Relaxed structures: VMn2

In VMn2, every Mn atom was replaced by Ti, Fe, Co or Re. Each began in the structure of VMn2, and the atoms and the lattice relaxed within its symmetry.

VMn2 (Fd-3m), relaxed in PBEsol (VASP):
{"group": "Fd-3m", "origin": 2, "cell": {"a": 6.493}, "sites": [["Mn", "16d", 0, 0, 0.5], ["V", "8a", 0.125, 0.125, 0.125]]}

VMn2 (Fd-3m), relaxed in WC (GPAW):
{"group": "Fd-3m", "origin": 2, "cell": {"a": 6.52}, "sites": [["Mn", "16d", 0, 0, 0.5], ["V", "8a", 0.125, 0.125, 0.125]]}

VMn2 (Fd-3m), relaxed in SCAN+rVV10 (VASP):
{"group": "Fd-3m", "origin": 2, "cell": {"a": 6.489}, "sites": [["Mn", "16d", 0, 0, 0.5], ["V", "8a", 0.125, 0.125, 0.125]]}

VMn2 (Fd-3m), relaxed in BLYP (SIESTA):
{"group": "Fd-3m", "origin": 2, "cell": {"a": 6.648}, "sites": [["Mn", "16d", 0, 0, 0.5], ["V", "8a", 0.125, 0.125, 0.125]]}

VRe2 (Fd-3m), spin-polarized, relaxed in WC (GPAW):
{"group": "Fd-3m", "origin": 2, "cell": {"a": 7.18}, "sites": [["Re", "16d", 0, 0, 0.5], ["V", "8a", 0.125, 0.125, 0.125]]}

VRe2 (Fd-3m), spin-polarized, relaxed in r2SCAN (GPAW) (doubtful):
{"group": "Fd-3m", "origin": 2, "cell": {"a": 7.216}, "sites": [["Re", "16d", 0, 0, 0.5], ["V", "8a", 0.125, 0.125, 0.125]]}

VRe2 (Fd-3m), spin-polarized, relaxed in SCAN+rVV10 (VASP) (doubtful):
{"group": "Fd-3m", "origin": 2, "cell": {"a": 7.15}, "sites": [["Re", "16d", 0, 0, 0.5], ["V", "8a", 0.125, 0.125, 0.125]]}

VRe2 (Fd-3m), spin-polarized, relaxed in BLYP (SIESTA) (doubtful):
{"group": "Fd-3m", "origin": 2, "cell": {"a": 7.343}, "sites": [["Re", "16d", 0, 0, 0.5], ["V", "8a", 0.125, 0.125, 0.125]]}

VRe2 (Fd-3m), held on the lattice of VMn2, relaxed in PBEsol (VASP):
{"group": "Fd-3m", "origin": 2, "cell": {"a": 6.493}, "sites": [["Re", "16d", 0, 0, 0.5], ["V", "8a", 0.125, 0.125, 0.125]]}
